Relaxed structures from a DFT study of N2 adsorbed on Mo/Si-terminated tetragonal MoSi2(110)

They can include metastable forms and reference structures, such as a clean host or a free molecule. Learned potentials proposed many of the starting structures, and made any amorphous part.

A slab (Mo28N2Si56), relaxed in rev-vdW-DF2 with the first 42 atoms held:
86
Lattice="12.0174 0 0 -6.0044 10.4182 0 0 0 22.5" pbc="T T F"
Si 10.746 0.245 6
Mo 8.155 0.744 6
Si 5.564 1.243 6
Si 3.021 1.733 6
Mo 0.43 2.232 6
Si 9.857 2.732 6
Si 7.314 3.222 6
Mo 4.723 3.721 6
Si 2.132 4.22 6
Si -0.411 4.71 6
Mo -3.002 5.209 6
Si 6.424 5.708 6
Si 3.881 6.198 6
Mo 1.29 6.697 6
Si -1.301 7.197 6
Si -3.844 7.686 6
Mo 5.583 8.186 6
Si 2.992 8.685 6
Si 0.449 9.175 6
Mo -2.142 9.674 6
Si -4.733 10.173 6
Mo 0 0 8.274
Si 9.426 0.499 8.274
Si 6.884 0.989 8.274
Mo 4.293 1.488 8.274
Si 1.702 1.988 8.274
Si -0.841 2.477 8.274
Mo 8.585 2.977 8.274
Si 5.994 3.476 8.274
Si 3.451 3.966 8.274
Mo 0.86 4.465 8.274
Si -1.731 4.964 8.274
Si 7.744 5.454 8.274
Mo 5.153 5.953 8.274
Si 2.562 6.452 8.274
Si 0.019 6.942 8.274
Mo -2.572 7.441 8.274
Si 6.854 7.941 8.274
Si 4.312 8.431 8.274
Mo 1.721 8.93 8.274
Si -0.871 9.429 8.274
Si -3.413 9.919 8.274
Mo 8.155 0.744 10.513
Mo 0.431 2.233 10.515
Mo 4.727 3.737 10.536
Mo -3 5.209 10.519
Mo 1.288 6.698 10.519
Mo 5.579 8.169 10.536
Mo -2.143 9.674 10.515
Si 10.746 0.245 10.566
Si 5.564 1.244 10.567
Si 3.021 1.733 10.568
Si 9.858 2.729 10.568
Si 7.316 3.221 10.572
Si 2.13 4.22 10.572
Si -0.412 4.708 10.569
Si 6.434 5.707 10.56
Si 3.872 6.2 10.56
Si -1.3 7.198 10.569
Si -3.842 7.687 10.572
Si 2.99 8.685 10.572
Si 0.448 9.177 10.568
Si -4.733 10.174 10.568
Mo 4.294 1.491 12.719
Mo 8.588 2.972 12.722
Mo 0.859 4.461 12.722
Mo -2.571 7.445 12.722
Mo 1.718 8.934 12.722
Mo 6.012 10.415 12.719
Si 9.402 0.501 12.82
Si 6.908 0.988 12.82
Si 1.672 1.986 12.826
Si -0.816 2.475 12.821
Si 5.975 3.457 12.833
Si 3.463 3.943 12.828
Si -1.753 4.968 12.829
Si 7.783 5.448 12.827
Mo 5.153 5.953 12.783
Si 2.522 6.458 12.827
Si 0.041 6.938 12.829
Si 6.842 7.963 12.828
Si 4.33 8.45 12.833
Si -0.896 9.431 12.821
Si -3.384 9.92 12.826
N 5.151 5.953 14.864
N 5.15 5.953 15.986

A slab (Mo28N2Si56), relaxed in rev-vdW-DF2 with the first 42 atoms held:
86
Lattice="12.0174 0 0 -6.0044 10.4182 0 0 0 22.5" pbc="T T F"
Si 10.746 0.245 6
Mo 8.155 0.744 6
Si 5.564 1.243 6
Si 3.021 1.733 6
Mo 0.43 2.232 6
Si 9.857 2.732 6
Si 7.314 3.222 6
Mo 4.723 3.721 6
Si 2.132 4.22 6
Si -0.411 4.71 6
Mo -3.002 5.209 6
Si 6.424 5.708 6
Si 3.881 6.198 6
Mo 1.29 6.697 6
Si -1.301 7.197 6
Si -3.844 7.686 6
Mo 5.583 8.186 6
Si 2.992 8.685 6
Si 0.449 9.175 6
Mo -2.142 9.674 6
Si -4.733 10.173 6
Mo 0 0 8.274
Si 9.426 0.499 8.274
Si 6.884 0.989 8.274
Mo 4.293 1.488 8.274
Si 1.702 1.988 8.274
Si -0.841 2.477 8.274
Mo 8.585 2.977 8.274
Si 5.994 3.476 8.274
Si 3.451 3.966 8.274
Mo 0.86 4.465 8.274
Si -1.731 4.964 8.274
Si 7.744 5.454 8.274
Mo 5.153 5.953 8.274
Si 2.562 6.452 8.274
Si 0.019 6.942 8.274
Mo -2.572 7.441 8.274
Si 6.854 7.941 8.274
Si 4.312 8.431 8.274
Mo 1.721 8.93 8.274
Si -0.871 9.429 8.274
Si -3.413 9.919 8.274
Mo 8.151 0.726 10.534
Mo 0.429 2.232 10.515
Mo 4.723 3.721 10.515
Mo -3.001 5.21 10.515
Mo 1.295 6.715 10.534
Mo 5.584 8.186 10.519
Mo -2.143 9.674 10.519
Si 10.749 0.245 10.565
Si 5.561 1.244 10.568
Si 3.019 1.734 10.568
Si 9.856 2.732 10.566
Si 7.314 3.222 10.567
Si 2.131 4.219 10.567
Si -0.411 4.709 10.566
Si 6.426 5.707 10.568
Si 3.885 6.198 10.568
Si -1.303 7.196 10.565
Si -3.846 7.685 10.569
Si 2.995 8.684 10.569
Si 0.446 9.176 10.569
Si -4.731 10.174 10.569
Mo -0.001 0.002 12.717
Mo 4.291 1.488 12.72
Mo 8.585 2.975 12.718
Mo 0.86 4.467 12.718
Mo 5.155 5.954 12.72
Mo -2.571 7.439 12.717
Si 9.422 0.522 12.815
Si 6.898 1.019 12.818
Si 1.674 1.988 12.823
Si -0.814 2.479 12.825
Si 5.968 3.481 12.826
Si 3.478 3.961 12.826
Si -1.758 4.962 12.825
Si 7.772 5.454 12.822
Si 2.547 6.422 12.819
Si 0.023 6.919 12.815
Si 6.832 7.947 12.83
Si 4.348 8.432 12.82
Mo 1.72 8.93 12.804
Si -0.907 9.428 12.82
Si -3.391 9.913 12.83
N 1.153 8.912 15.155
N 2.287 8.947 15.156
